Relaxed structures: amorphous SiO2/HfO2 with an oxide layer of 50% Ca and 50% Ge

Each slab has the added oxide between SiO2 below and HfO2 above. Learned potentials melted, quenched and relaxed it. DFT then relaxed only its middle, for up to 12 steps.

A slab (Ca4Ge4Hf24O108Si24), relaxed in r2SCAN:
164
Lattice="10.5 0 0 0 10.5 0 0 0 29" pbc="T T F"
O 2.996 5.014 5.059
O 5.246 6.572 5.399
O 5.366 3.873 5.46
Si 4.455 5.193 5.761
O 0.257 4.085 6.023
O 7.318 8.254 5.994
Si 1.819 4.564 6.126
O 7.016 1.911 6.198
O 10.146 8.079 6.348
Si 5.887 7.631 6.484
O 3.101 0.407 6.58
O 2.465 3.141 6.647
Si 5.922 2.995 6.72
O 4.772 8.794 6.737
O 1.563 6.036 6.79
Si 8.675 8.676 6.832
O 8.685 10.321 6.88
Si 8.118 1.306 7.232
Si 0.922 7.451 7.229
O 2.119 8.527 7.166
Si 3.167 1.871 7.328
O 9.255 2.443 7.343
Si 3.418 9.474 7.313
O 4.248 5.209 7.419
O 4.739 2.2 7.476
Si 10.026 3.853 7.476
O 6.521 4.073 7.811
O 9.201 5.213 7.877
O 6.17 6.789 7.857
Si 5.619 5.339 8.33
O 8.483 7.932 8.257
O 7.323 1.287 8.647
O 0.644 3.569 8.63
O 0.328 7.123 8.722
O 2.486 1.594 8.783
Si 9.276 6.598 8.776
O 3.622 9.763 8.915
Si 3.452 0.637 9.752
O 4.98 1.106 9.944
O 5.71 5.293 9.902
Si 6.562 1.269 10.08
O 8.618 6.401 10.229
Ca 6.522 7.92 10.167
Si 0.732 3.493 10.318
O 4.532 8.056 10.597
O 6.682 2.77 10.698
O 2.208 3.986 10.76
O 1.657 8.677 10.798
O 7.211 0.017 10.878
O 0.592 2.033 11.024
O 9.991 4.388 10.966
Si 6.052 4.19 11.103
O 2.81 0.624 11.197
O 9.428 9.147 11.321
Ge 3.134 7.964 11.543
Si 8.871 5.416 11.556
O 2.835 6.253 11.67
O 7.309 4.92 11.825
O 4.645 4.228 11.863
Si 0.464 8.974 11.868
Si 3.056 4.726 11.956
Si 7.998 9.597 12.039
Si 1.546 1.167 12.064
O 7.135 8.27 12.253
O 0.724 10.398 12.6
O 0.68 7.693 12.825
O 9.097 6.175 12.927
O 3.39 8.61 13.144
O 8.173 0.044 13.332
O 2.125 1.915 13.339
O 2.553 4.386 13.447
Ca 6.661 6.364 13.757
Ge 10.183 7.121 14.12
O 4.493 2.875 14.217
Si 2.876 3.005 14.29
O 6.932 4.103 14.644
O 9.325 8.578 14.554
Ge 3.18 8.204 14.848
Si 8.531 9.97 14.822
Si 5.765 3.119 15.207
O 4.318 6.897 15.241
O 10.313 5.886 15.267
O 1.553 7.947 15.464
O 9.504 0.511 15.599
O 3.724 9.709 15.593
O 6.213 1.643 15.673
O 7.583 6.54 15.658
O 7.199 9.551 15.651
O 2.409 2.881 15.792
Hf 5.287 0.03 16.468
O 5.412 4.101 16.507
O 8.76 3.199 16.735
Hf 7.456 4.803 16.738
O 2.248 5.306 16.796
Ge 9.461 1.65 16.984
Ca 0.948 9.527 16.984
Hf 4.157 5.91 17.072
Hf 7.487 7.956 17.074
Hf 0.443 6.083 17.159
O 0.705 1.642 17.454
O 9.319 8.533 17.46
Hf 2.108 3.343 17.75
O 6.118 6.271 17.744
O 5.82 9.017 17.659
O 4.369 1.05 17.835
O 8.949 5.82 17.864
O 0.449 4.342 18.297
O 9.119 0.737 18.424
O 3.764 7.348 18.376
O 3.836 4.307 18.485
O 0.814 7.521 18.463
O 7.297 4.078 18.937
O 2.027 10.213 19.1
O 7.491 7.924 19.242
Hf 5.475 7.876 19.393
Hf 0.354 0.963 19.529
O 2.156 2.219 19.471
Hf 9.454 7.911 19.49
Hf 9.241 4.374 19.56
Hf 3.676 0.864 19.671
Hf 5.431 4.221 19.653
Ca 2.292 8.156 19.99
O 10.048 2.675 20.246
O 4.638 9.532 20.208
O 10.268 9.557 20.25
O 4.94 2.439 20.287
O 5.179 6.081 20.321
O 9.93 6.09 20.294
O 3.505 0.843 21.907
O 8.756 0.843 21.896
O 3.506 4.321 21.905
O 8.757 4.32 21.897
O 3.518 7.831 21.902
O 8.769 7.831 21.892
O 0.786 0.833 22.102
O 6.034 0.833 22.102
O 0.786 4.327 22.103
O 6.035 4.327 22.101
O 0.797 7.83 22.093
O 6.045 7.831 22.09
Hf 4.918 2.58 22.393
Hf 10.169 2.579 22.386
Hf 4.93 6.079 22.384
Hf 10.182 6.078 22.379
Hf 4.929 9.581 22.386
Hf 10.182 9.58 22.378
Hf 2.26 0.831 23.493
Hf 7.513 0.832 23.485
Hf 2.261 4.326 23.492
Hf 7.513 4.326 23.485
Hf 2.267 7.829 23.486
Hf 7.519 7.83 23.478
O 8.814 6.079 23.848
O 8.815 9.583 23.847
O 1.112 2.579 23.916
O 3.556 2.582 23.874
O 6.364 2.581 23.914
O 8.806 2.581 23.865
O 1.123 6.083 23.91
O 3.564 6.079 23.856
O 6.374 6.084 23.906
O 1.122 9.576 23.909
O 3.563 9.582 23.858
O 6.375 9.578 23.908

A slab (Ca4Ge4Hf24O108Si24), relaxed in r2SCAN:
164
Lattice="10.5 0 0 0 10.5 0 0 0 29" pbc="T T F"
O 10.183 8.895 5.239
O 0.717 1.18 5.462
O 9.416 6.224 5.51
O 10.373 3.712 5.587
O 7.665 4.291 5.859
Si 0.645 10.102 5.934
O 4.187 0.811 5.956
O 5.076 3.48 6.002
Si 9.2 7.764 6.005
O 2.51 2.918 6.138
O 7.568 8.087 6.058
O 2.205 9.547 6.089
Si 9.216 4.729 6.163
Si 0.905 2.618 6.264
O 4.89 8.663 6.412
Si 3.995 2.358 6.53
Si 6.223 4.49 6.607
O 5.842 6.102 6.569
Si 3.746 9.859 6.63
Si 6.169 7.696 6.867
O 10.27 10.38 7.267
O 9.73 7.758 7.539
O 9.373 4.705 7.793
O 0.59 2.769 7.884
O 6.368 3.982 8.135
O 4.166 2.169 8.151
O 3.679 10.112 8.25
Si 9.988 9.17 8.281
O 6.127 0.39 8.432
O 6.428 7.874 8.491
Si 10.389 3.931 8.806
Si 4.596 0.791 8.913
O 0.977 9.071 8.901
O 8.571 9.499 8.958
Si 6.906 9.42 9.051
O 1.253 4.612 9.421
O 4.163 4.66 9.392
O 2.523 6.784 9.402
Si 5.818 4.687 9.599
Si 2.698 5.234 9.884
Si 1.736 8.095 9.942
O 9.402 3.424 10
O 5.999 6.201 10.343
O 4.588 0.973 10.488
O 6.361 9.057 10.544
O 6.687 3.727 10.595
O 2.863 9.007 10.649
O 0.608 7.667 11.057
Si 8.229 3.472 11.184
Si 6.081 7.575 11.262
O 2.801 5.053 11.494
O 8.152 1.938 11.827
Si 4.427 1.179 12.059
O 4.681 7.848 12.104
O 3.463 2.479 12.224
Si 3.376 8.817 12.169
O 0.404 10.196 12.156
O 8.627 4.506 12.305
O 7.313 7.451 12.313
Si 0.54 8.658 12.395
Si 2.812 3.953 12.699
O 3.689 10.357 12.675
O 7.892 9.995 12.822
O 5.816 1.292 12.909
Si 7.481 1.041 12.977
O 2.073 8.31 13.032
Ca 1.343 1.358 13.117
O 1.294 3.657 13.102
Ca 10.287 5.451 13.238
O 9.751 8.031 13.216
Si 8.108 8.456 13.366
O 3.706 4.531 13.913
O 7.77 1.492 14.527
O 3.034 1.574 14.848
O 7.59 8.219 14.83
O 4.077 7.236 15.028
O 0.252 1.728 15.238
O 9.217 5.947 15.27
O 1.405 6.256 15.341
Ca 5.222 1.385 15.387
Ca 6.97 6.219 15.502
Hf 3.26 5.467 15.587
Ge 1.837 2.083 15.946
Si 3.775 8.517 15.946
O 4.849 9.741 15.959
Hf 8.918 1.987 16.108
O 2.263 9.097 16.055
Ge 10.46 6.584 16.231
O 2.064 3.786 16.341
O 8.02 3.66 16.39
O 5.028 4.773 16.504
O 10.471 7.987 17.306
O 7.898 0.954 17.537
O 1.906 1.271 17.512
O 4.133 7.954 17.469
O 5.352 1.289 17.683
O 10.213 2.991 17.725
O 10.37 5.528 17.811
O 2.955 5.748 17.786
O 7.25 6.099 17.782
Hf 1.461 9.595 17.801
O 10.128 0.026 17.896
O 7.083 8.966 18.006
Hf 5.157 9.756 18.057
Hf 8.466 4.388 18.219
Ge 4.946 4.466 18.221
Hf 1.599 4.235 18.314
Ge 8.571 9.826 18.407
O 3.282 10.043 18.59
O 3.637 3.363 18.674
O 6.443 3.646 18.702
Hf 6.803 1.743 19.245
O 1.645 8.124 19.246
Hf 3.155 1.441 19.331
Hf 3.465 7.125 19.27
Hf 10.316 1.712 19.361
Hf 10.444 6.976 19.358
Hf 7.021 7.248 19.358
O 8.89 8.324 19.451
O 8.577 2.892 19.606
O 5.01 5.653 19.593
O 5.21 8.219 19.628
O 1.463 2.833 19.712
O 1.386 0.344 19.864
O 8.442 0.376 19.863
O 5.158 0.583 19.914
O 1.503 5.623 19.868
O 8.651 5.76 19.857
O 3.311 1.582 21.488
O 6.81 1.579 21.488
O 10.316 1.584 21.489
O 3.309 6.832 21.486
O 6.813 6.828 21.484
O 10.321 6.834 21.487
O 3.307 4.304 21.684
O 6.809 4.302 21.681
O 10.311 4.305 21.681
O 3.312 9.555 21.687
O 6.811 9.552 21.682
O 10.313 9.555 21.686
Hf 1.562 0.17 21.974
Hf 5.06 0.168 21.973
Hf 8.56 0.166 21.973
Hf 1.56 5.421 21.97
Hf 5.058 5.416 21.966
Hf 8.559 5.417 21.969
Hf 3.307 2.832 23.073
Hf 6.807 2.83 23.073
Hf 10.31 2.833 23.073
Hf 3.311 8.08 23.073
Hf 6.811 8.078 23.071
Hf 10.313 8.082 23.075
O 1.56 1.54 23.446
O 5.059 1.535 23.446
O 8.556 1.535 23.444
O 1.56 6.788 23.447
O 5.062 6.783 23.44
O 8.561 6.785 23.44
O 1.556 3.982 23.5
O 5.059 3.976 23.494
O 8.559 3.978 23.495
O 1.563 9.23 23.503
O 5.062 9.225 23.498
O 8.559 9.227 23.499

A slab (Ca4Ge4Hf24O108Si24), relaxed in r2SCAN:
164
Lattice="10.5 0 0 0 10.5 0 0 0 29" pbc="T T F"
O 1.71 0.561 5.293
O 2.025 3.406 5.42
O 8.828 3.955 5.731
O 2.77 6.049 5.683
O 9.518 6.581 5.673
O 4.935 7.755 5.796
O 2.35 8.626 5.801
O 10.242 9.147 5.767
Si 1.447 2 6.014
O 10.325 1.927 6.137
Si 1.227 9.735 6.136
O 7.623 1.511 6.241
Si 3.375 7.465 6.251
O 7.717 8.217 6.347
Si 2.111 4.739 6.396
Si 8.882 2.516 6.508
Si 9.522 5.212 6.515
Si 9.323 7.994 6.455
Si 6.15 8.318 6.767
O 0.576 4.932 6.895
O 5.924 9.937 6.86
Si 6.875 0.625 7.408
O 2.175 1.933 7.471
O 3.033 4.495 7.692
O 1.116 10.161 7.726
O 8.635 5.38 7.883
O 3.365 7.484 7.876
O 9.944 7.774 7.961
O 8.842 2.826 8.106
O 5.944 7.46 8.147
O 8.086 10.448 8.253
O 5.98 1.523 8.4
Si 1.67 0.915 8.623
Si 8.258 4.146 8.858
Si 4.543 7.228 8.966
O 6.67 3.954 9.081
O 0.584 1.92 9.346
Si 3.234 4.45 9.274
Si 5.737 2.686 9.529
Si 10.438 8.148 9.516
O 4.189 3.175 9.583
O 4.089 5.808 9.668
Si 8.344 9.944 9.743
O 9.914 9.649 9.837
O 2.47 0.259 9.88
O 9.45 4.115 10.005
O 1.764 4.232 9.982
O 4.646 8.362 10.1
Si 0.385 3.315 10.156
O 1.446 8.357 10.192
O 7.558 8.587 10.178
O 9.668 7.073 10.448
O 7.992 0.703 10.622
O 7.256 5.913 10.872
Si 8.122 7.225 10.972
Si 1.969 9.685 11.03
O 6.126 2.399 11.086
O 5.475 0.158 11.485
Si 4.842 9.171 11.452
O 0.234 2.883 11.708
Si 6.977 1.025 11.825
O 3.29 9.365 11.971
O 0.983 10.32 12.18
Ca 6.872 4.381 12.432
O 8.137 7.73 12.537
O 7.939 2.238 12.563
Si 9.452 2.853 12.721
O 5.586 8.423 12.697
O 7.373 10.329 12.998
O 9.068 4.314 13.225
Si 7.137 8.762 13.265
Ge 1.049 0.728 13.692
O 10.133 1.763 13.759
O 2.474 1.72 13.91
Ca 4.479 0.079 14.037
O 4.941 3.6 14.401
O 2.758 5.778 14.381
O 10.167 7.945 14.447
Hf 2.827 3.788 14.619
Ca 9.817 5.831 14.651
O 7.096 8.395 14.828
O 6.081 1.14 14.915
O 0.622 10.47 15.244
Ge 6.007 2.718 15.547
O 0.836 4.053 15.45
O 5.25 6.543 15.495
Hf 3.339 7.07 15.739
O 4.203 9.077 15.714
Ca 9.51 1.985 15.789
O 7.838 5.984 15.848
Si 6.718 7.129 15.804
Ge 0.233 8.768 15.807
O 7.65 3.329 15.933
O 1.728 8.086 16.406
O 3.171 3.739 16.455
O 5.426 2.722 17.241
O 9.559 8.551 17.193
O 6.683 7.882 17.276
Ge 4.337 9.753 17.346
O 3.133 0.512 17.419
O 9.081 0.63 17.414
Hf 1.096 4.508 17.413
O 9.9 5.761 17.417
O 2.827 5.966 17.45
Hf 8.111 4.563 17.562
O 5.989 10.465 17.649
O 9.989 3.219 17.751
O 6.124 5.241 17.841
Hf 7.875 9.577 17.892
Hf 4.274 4.292 18.092
O 4.186 8.303 18.397
O 2.183 3.406 18.652
O 7.714 2.952 18.874
Hf 6.035 1.683 19.02
Hf 9.465 1.724 19.037
Hf 9.839 7.182 18.984
Hf 2.721 1.548 19.106
Hf 6.277 6.862 19.051
Hf 2.545 7.213 19.142
O 0.957 8.312 19.169
O 8.026 5.749 19.397
O 8.007 8.253 19.357
O 0.841 0.886 19.485
O 4.504 2.966 19.508
O 0.97 5.769 19.459
O 4.436 0.454 19.647
O 7.825 0.451 19.55
O 4.4 5.896 19.566
O 2.667 1.683 21.197
O 6.168 1.69 21.202
O 9.661 1.687 21.191
O 2.676 6.932 21.192
O 6.183 6.939 21.196
O 9.666 6.933 21.187
O 2.673 4.404 21.393
O 6.172 4.411 21.399
O 9.671 4.405 21.389
O 2.675 9.656 21.384
O 6.173 9.66 21.392
O 9.669 9.659 21.381
Hf 0.92 0.272 21.67
Hf 4.423 0.275 21.683
Hf 7.92 0.279 21.676
Hf 0.922 5.518 21.674
Hf 4.423 5.523 21.681
Hf 7.925 5.526 21.678
Hf 2.668 2.933 22.785
Hf 6.169 2.94 22.789
Hf 9.668 2.934 22.781
Hf 2.674 8.186 22.775
Hf 6.178 8.188 22.781
Hf 9.672 8.187 22.771
O 0.913 1.638 23.146
O 0.922 6.89 23.14
O 4.415 1.641 23.159
O 7.921 1.645 23.154
O 0.919 4.081 23.208
O 4.417 4.084 23.213
O 7.922 4.089 23.21
O 4.428 6.891 23.151
O 7.932 6.894 23.153
O 0.923 9.332 23.195
O 4.423 9.332 23.205
O 7.925 9.338 23.203

A slab (Ca4Ge4Hf24O108Si24), relaxed in r2SCAN:
164
Lattice="10.5 0 0 0 10.5 0 0 0 29" pbc="T T F"
O 8.546 9.016 5.171
O 9.991 1.163 5.369
O 8.214 6.169 5.401
O 1.482 3.083 5.797
O 9.409 3.753 5.814
Si 7.879 7.685 5.935
Si 9.007 10.452 5.923
O 6.736 4.058 5.997
O 7.59 0.715 6.14
O 2.165 5.665 6.08
O 6.249 7.796 6.09
Si 10.462 2.546 6.158
Si 8.198 4.75 6.244
O 4.088 3.887 6.418
O 3.49 7.952 6.384
Si 2.477 4.132 6.565
O 5.176 10.099 6.606
Si 4.969 8.501 6.828
Si 5.566 3.624 7.046
Si 2.273 7.023 6.979
O 0.841 7.789 7.028
Si 6.334 0.602 7.158
O 9.816 9.944 7.248
O 5.664 2.043 7.358
O 8.616 7.689 7.373
O 10.492 2.224 7.74
Si 10.016 8.405 7.749
O 8.33 4.993 7.861
O 2.137 4.033 8.15
O 5.89 4.426 8.445
O 4.992 8.235 8.417
O 6.987 0.029 8.523
O 2.608 6.528 8.504
O 3.124 1.356 9.133
Si 7.31 4.896 9.125
Si 10.306 1.758 9.246
Si 1.947 5.233 9.276
O 2.648 9.195 9.283
O 0.321 5.393 9.383
O 10.141 8.403 9.363
O 8.771 1.483 9.526
O 0.683 0.498 9.742
Si 4.087 8.542 9.717
Si 2.305 0.214 9.815
Ca 4.104 3.141 9.775
Si 7.561 0.516 9.968
O 8.412 4.157 10.091
O 6.733 6.047 10.083
O 0.206 2.938 10.319
Si 9.999 4.429 10.402
O 2.683 4.734 10.585
O 4.783 9.735 10.609
O 8.195 9.724 10.678
O 6.557 1.422 10.843
O 3.985 7.317 10.802
Si 9.389 8.628 10.788
O 8.683 7.255 11.215
O 2.522 0.177 11.474
Si 7.313 6.505 11.553
O 4.968 3.281 11.793
O 10.21 5.065 11.854
O 10.415 8.984 12.001
Si 4.01 10.218 11.992
Si 5.846 2.015 12.244
O 6.22 7.509 12.169
Ca 0.433 1.461 12.344
Si 4.606 7.525 12.306
O 7.66 5.273 12.542
O 4.8 0.858 12.727
Ca 3.181 4.32 12.851
O 3.984 8.891 12.914
Si 9.134 4.727 13.054
O 9.344 3.145 13.18
O 9.102 0.409 13.285
O 2.04 2.442 13.375
O 4.235 6.387 13.409
O 6.829 2.185 13.469
Ge 9.9 9.404 13.676
O 9.53 5.613 14.322
O 8.935 8.157 14.532
Hf 8.414 1.947 14.622
O 0.702 9.823 14.708
O 2.008 4.446 15.043
Ge 1.651 2.692 15.058
Ge 4.962 6.673 15.086
O 6.061 7.972 15.168
O 5.416 5.006 15.344
O 0.03 1.994 15.372
Si 9.332 6.774 15.42
O 8.07 3.654 15.643
O 8.291 0.346 15.945
O 2.695 1.8 16.142
O 3.555 7.063 16.066
O 0.228 6.753 16.23
Ge 6.513 3.984 16.285
O 5.762 2.439 16.42
O 8.058 6.719 16.425
Hf 7.423 8.924 16.418
Hf 10.439 0.138 16.54
Hf 1.93 5.794 16.592
O 4.986 10.088 16.742
O 9.414 8.966 17.14
Hf 4.266 1.457 17.271
Hf 3.51 8.939 17.512
O 1.415 9.549 17.486
O 1.936 4.322 17.816
O 6.652 4.664 17.911
O 2.063 7.155 18.143
O 0.036 1.19 18.214
O 7.036 8.365 18.226
O 3.283 0.22 18.584
Hf 7.593 6.493 18.6
Hf 0.169 8.116 18.627
O 4.264 2.83 18.826
O 4.459 8.041 18.883
O 9.444 6.613 18.968
Hf 1.429 0.25 19.452
Hf 2.56 3.848 19.645
Ca 8.709 0.951 19.748
Hf 5.839 3.871 19.714
O 10.094 9.655 19.69
O 4.18 5.194 19.809
Hf 3.146 6.977 19.919
O 1.849 8.769 20.125
O 1.637 2.113 20.226
O 6.824 2.221 20.167
O 6.837 5.581 20.223
O 1.671 5.554 20.279
O 2.967 0.297 21.892
O 8.219 0.299 21.9
O 2.966 3.801 21.893
O 8.216 3.802 21.9
O 2.968 7.299 21.892
O 8.219 7.298 21.899
O 0.44 0.304 22.091
O 5.692 0.306 22.091
O 0.438 3.804 22.088
O 5.691 3.805 22.091
O 0.441 7.303 22.09
O 5.692 7.305 22.093
Hf 1.554 2.055 22.376
Hf 6.806 2.055 22.383
Hf 1.555 5.554 22.376
Hf 6.806 5.554 22.385
Hf 1.556 9.053 22.377
Hf 6.807 9.055 22.384
Hf 4.218 0.303 23.477
Hf 9.471 0.303 23.483
Hf 4.219 3.803 23.477
Hf 9.471 3.803 23.482
Hf 4.219 7.304 23.478
Hf 9.471 7.303 23.482
O 2.924 2.052 23.847
O 2.926 5.555 23.848
O 2.926 9.051 23.849
O 0.117 2.055 23.904
O 5.365 2.054 23.905
O 8.175 2.055 23.856
O 0.119 5.553 23.903
O 5.366 5.553 23.905
O 8.176 5.555 23.858
O 0.118 9.055 23.903
O 5.365 9.056 23.904
O 8.177 9.051 23.857

A slab (Ca4Ge4Hf24O108Si24), relaxed in r2SCAN:
164
Lattice="10.5 0 0 0 10.5 0 0 0 29" pbc="T T F"
O 1.194 2.421 5.316
O 9.444 0.815 5.676
O 3.773 2.955 5.741
O 1.853 4.984 5.699
O 1.628 7.661 5.794
O 5.391 8.342 5.95
Si 2.246 3.444 6.034
O 3.962 6.274 6.02
O 7.312 9.922 5.975
O 5.031 0.62 6.09
Si 0.433 1.247 6.138
O 1.341 10.381 6.095
O 9.752 8.802 6.264
Si 2.404 6.354 6.389
O 6.418 5.698 6.521
Si 0.856 8.887 6.532
Si 8.786 10.09 6.527
Si 4.861 2.137 6.648
Si 5.823 9.786 6.564
O 6.269 3.005 6.66
Si 5.295 6.881 6.663
Si 6.443 4.4 7.513
O 0.125 1.775 7.641
O 2.088 3.343 7.633
O 2.34 6.485 8.018
O 1.108 8.76 8.13
O 8.699 10.322 8.143
O 4.353 1.982 8.199
O 5.719 9.681 8.192
O 5.27 7.155 8.265
O 5.158 4.375 8.509
O 7.704 4.504 8.544
Si 0.986 2.712 8.621
Si 1.553 7.498 9.031
Si 5.941 8.342 9.121
Si 4.378 3.2 9.312
O 0.121 3.906 9.268
O 7.562 8.178 9.303
Si 8.461 9.54 9.542
O 0.332 6.639 9.624
O 1.598 1.679 9.687
O 3.135 3.892 10.082
Si 7.742 4.528 10.187
O 2.468 8.044 10.241
Si 0.116 5.171 10.27
O 9.833 9.355 10.407
O 5.215 2.472 10.506
O 5.105 8.527 10.489
O 7.496 10.371 10.55
O 3.436 0.052 10.752
O 7.711 3.01 10.814
O 9.076 5.224 10.78
O 6.414 5.293 10.797
Si 3.606 8.939 10.992
Si 2.25 1.14 11.051
O 1.274 4.966 11.389
Si 6.369 2.527 11.603
O 1.127 0.296 11.828
Si 2.674 4.06 11.766
Si 10.33 9.871 11.889
O 2.688 2.391 11.972
O 3.983 5.106 12.136
Si 5.606 5.075 12.205
Si 7.591 10.472 12.166
O 6.517 1.159 12.441
O 9.143 0.349 12.523
O 3.487 8.615 12.55
O 6.028 3.61 12.761
O 0.029 8.72 12.966
O 6.303 6.135 13.227
Ca 1.749 7.316 13.214
O 7.194 9.327 13.201
O 2.124 4.193 13.512
Ca 5.041 9.842 13.595
O 10.438 5.958 13.999
O 9.727 3.153 14.256
Ge 0.594 4.332 14.253
Ca 9.065 9.449 14.661
Ge 6.908 6.166 14.838
O 4.872 0.919 14.991
O 8.176 7.278 15.274
O 2.737 7.619 15.424
Ge 8.562 3.058 15.548
O 5.505 7 15.529
O 7.527 4.618 15.599
O 7.878 1.475 15.686
O 0.212 8.303 15.926
O 0.651 4.615 16.023
Hf 10.06 6.491 15.956
Ge 3.924 6.542 16.128
O 3.397 4.919 16.261
Si 4.28 0.741 16.41
O 2.876 10.358 16.482
Hf 1.906 8.5 17.212
O 8.938 3.201 17.318
O 3.802 2.019 17.362
O 5.464 10.471 17.409
O 8.35 9.884 17.537
O 8.866 6.137 17.592
Hf 7.404 1.113 17.712
Hf 1.962 4.618 17.688
O 0.988 6.512 17.657
Ca 7.288 7.977 17.676
O 6.322 2.922 17.816
O 6.139 6.06 17.815
O 3.649 7.15 17.813
O 0.636 10.057 17.772
O 1.188 2.758 17.91
Hf 7.476 4.586 18.134
Hf 2.129 0.933 18.286
O 2.967 9.463 18.785
O 3.609 4.511 18.98
O 8.805 1.28 19.182
Hf 4.803 2.808 19.194
Hf 9.772 9.82 19.229
Hf 10.085 2.899 19.255
Hf 4.824 6.224 19.255
Hf 10.054 6.496 19.307
O 8.748 8.066 19.412
Hf 4.747 9.975 19.367
O 8.811 4.526 19.597
O 0.859 4.699 19.608
O 5.707 8.152 19.615
O 6.129 1.076 19.67
O 3.553 1.247 19.716
O 0.75 8.145 19.714
O 0.745 1.123 19.811
O 6.058 4.562 19.789
O 4.891 2.882 21.391
O 10.141 2.883 21.389
O 4.89 6.385 21.39
O 10.14 6.385 21.388
O 4.89 9.882 21.388
O 10.14 9.885 21.388
O 2.169 2.876 21.585
O 7.418 2.877 21.586
O 2.168 6.375 21.585
O 7.419 6.375 21.587
O 2.168 9.876 21.585
O 7.418 9.876 21.584
Hf 1.055 1.126 21.874
Hf 6.305 1.125 21.873
Hf 1.056 4.626 21.873
Hf 6.306 4.628 21.875
Hf 1.056 8.126 21.871
Hf 6.306 8.126 21.873
Hf 3.641 2.875 22.975
Hf 8.892 2.877 22.975
Hf 3.641 6.375 22.974
Hf 8.892 6.376 22.973
Hf 3.642 9.874 22.973
Hf 8.892 9.876 22.974
O 4.937 1.128 23.346
O 10.187 1.131 23.347
O 4.936 4.63 23.346
O 10.187 4.631 23.344
O 4.937 8.131 23.346
O 10.187 8.131 23.344
O 2.496 1.125 23.399
O 7.746 1.126 23.398
O 2.495 4.625 23.4
O 7.746 4.626 23.402
O 2.496 8.125 23.398
O 7.747 8.126 23.399

A slab (Ca4Ge4Hf24O108Si24), relaxed in r2SCAN:
164
Lattice="10.5 0 0 0 10.5 0 0 0 29" pbc="T T F"
O 4.05 3.231 5.341
O 6.595 4.036 5.414
O 1.349 4.02 5.594
O 7.47 6.649 5.604
O 6.12 1.372 5.751
O 3.249 5.728 5.824
O 5.039 7.69 5.759
Si 5.555 2.891 5.926
O 9.084 4.483 6.012
O 6.96 9.418 5.961
Si 2.902 4.169 6.074
Si 7.578 5.099 6.178
Si 6.583 7.89 6.24
O 8.576 0.774 6.432
Si 0.034 3.964 6.578
Si 3.808 7.034 6.588
Si 7.029 0.372 6.687
O 2.605 8.134 6.698
O 0.534 10.145 6.93
O 0.008 2.388 6.966
Si 9.966 0.881 7.242
O 5.448 2.96 7.532
Si 1.488 8.949 7.584
O 2.979 3.756 7.665
O 6.995 5.216 7.713
O 0.316 5.029 7.77
O 6.71 7.757 7.865
O 4.504 6.445 7.962
O 0.514 7.755 8.14
O 6.599 0.377 8.311
Si 6.077 6.374 8.432
Si 4.164 3.02 8.489
O 2.411 9.719 8.669
O 9.461 0.794 8.772
Si 0.559 6.25 8.78
O 3.743 1.508 8.898
O 2.066 5.966 9.378
Si 2.636 0.526 9.564
O 1.278 1.337 9.696
O 4.027 4.016 9.745
Si 6.585 0.291 9.889
O 6.185 6.156 10.032
O 10.025 6.407 10.003
Si 10.238 1.311 10.129
O 5.184 10.063 10.209
Si 2.875 4.992 10.43
O 6.751 1.777 10.512
O 10.004 2.836 10.553
O 7.664 9.785 10.564
O 2.835 10.427 11.095
O 9.949 0.189 11.358
Si 5.533 5.547 11.395
O 3.932 5.901 11.389
O 8.075 3.926 11.504
O 1.888 4.335 11.472
O 5.597 3.939 11.592
Si 10.285 6.793 11.566
Si 4.348 10.031 11.573
Si 6.835 2.934 11.672
Si 9.651 3.818 11.829
Si 8.711 9.627 11.756
O 9.322 8.135 11.893
O 1.193 7.255 12.16
O 4.425 8.556 12.231
O 9.898 5.383 12.271
O 4.834 0.653 12.59
O 6.306 6.133 12.727
Ca 1.184 9.363 12.893
O 6.979 2.271 13.113
O 10.138 2.946 13.104
O 7.988 9.994 13.209
Ca 2.388 5.509 13.304
Si 4.315 8.43 13.859
Hf 6.239 0.715 13.998
O 2.861 8.989 14.272
O 4.675 4.369 14.437
Ge 5.756 5.717 14.36
O 4.417 6.911 14.429
O 2.266 3.356 14.461
Ge 0.497 3.42 14.553
O 5.43 9.368 14.562
O 10.295 9.442 14.691
O 0.313 5.071 14.997
Ge 8.676 9.818 15.008
O 7.73 0.751 15.512
O 5.197 1.567 15.526
O 10.488 2.091 15.601
O 6.989 5.529 15.578
Ca 9.243 6.567 15.656
Hf 3.841 3.144 15.753
O 7.929 8.547 15.943
Ca 3.674 10.222 15.937
O 2.612 1.609 16.553
Ge 0.947 1.791 17.028
O 5.474 3.399 17.25
Hf 6.637 1.514 17.262
O 3.116 4.056 17.419
O 5.456 10.165 17.419
O 0.097 6.343 17.48
O 5.554 6.865 17.575
O 7.984 3.248 17.731
Hf 6.793 5.066 17.729
O 8.067 6.736 17.762
Hf 6.898 8.555 17.864
O 2.732 9.746 17.858
O 0.239 0.54 17.96
O 0.586 3.234 18.032
O 2.593 7.044 18.024
O 7.877 10.444 18.016
Hf 1.554 5.15 18.173
Si 2.007 8.495 18.568
O 0.446 8.531 19.022
O 5.586 1.605 19.054
Hf 4.277 3.311 19.126
Hf 9.392 3.436 19.234
Hf 4.407 6.804 19.227
Hf 9.548 6.755 19.165
Hf 9.446 10.297 19.22
Hf 4.339 10.395 19.199
O 5.507 5.006 19.316
O 5.51 8.602 19.436
O 8.207 5.07 19.624
O 8.351 8.512 19.607
O 3.146 1.613 19.689
O 0.238 5.102 19.677
O 3.004 5.069 19.723
O 8.748 1.612 19.794
O 3.03 8.548 19.853
O 4.261 3.328 21.38
O 9.51 3.329 21.374
O 4.258 6.826 21.373
O 9.508 6.828 21.368
O 4.263 10.332 21.379
O 9.512 10.333 21.372
O 1.73 3.329 21.574
O 6.979 3.326 21.572
O 1.727 6.829 21.562
O 6.978 6.828 21.562
O 1.733 10.331 21.573
O 6.98 10.327 21.57
Hf 8.094 8.578 21.849
Hf 2.847 1.581 21.864
Hf 8.096 1.578 21.857
Hf 2.844 5.081 21.857
Hf 8.094 5.078 21.851
Hf 2.844 8.578 21.855
Hf 0.255 3.329 22.962
Hf 5.508 3.327 22.965
Hf 0.255 6.828 22.954
Hf 5.507 6.826 22.957
Hf 0.258 10.328 22.96
Hf 5.509 10.325 22.964
O 4.21 1.581 23.343
O 9.459 1.581 23.334
O 4.208 5.081 23.335
O 9.457 5.084 23.33
O 4.21 8.577 23.329
O 9.459 8.579 23.325
O 1.401 1.579 23.387
O 6.653 1.575 23.383
O 1.4 5.081 23.381
O 6.652 5.079 23.379
O 1.402 8.576 23.379
O 6.653 8.574 23.379
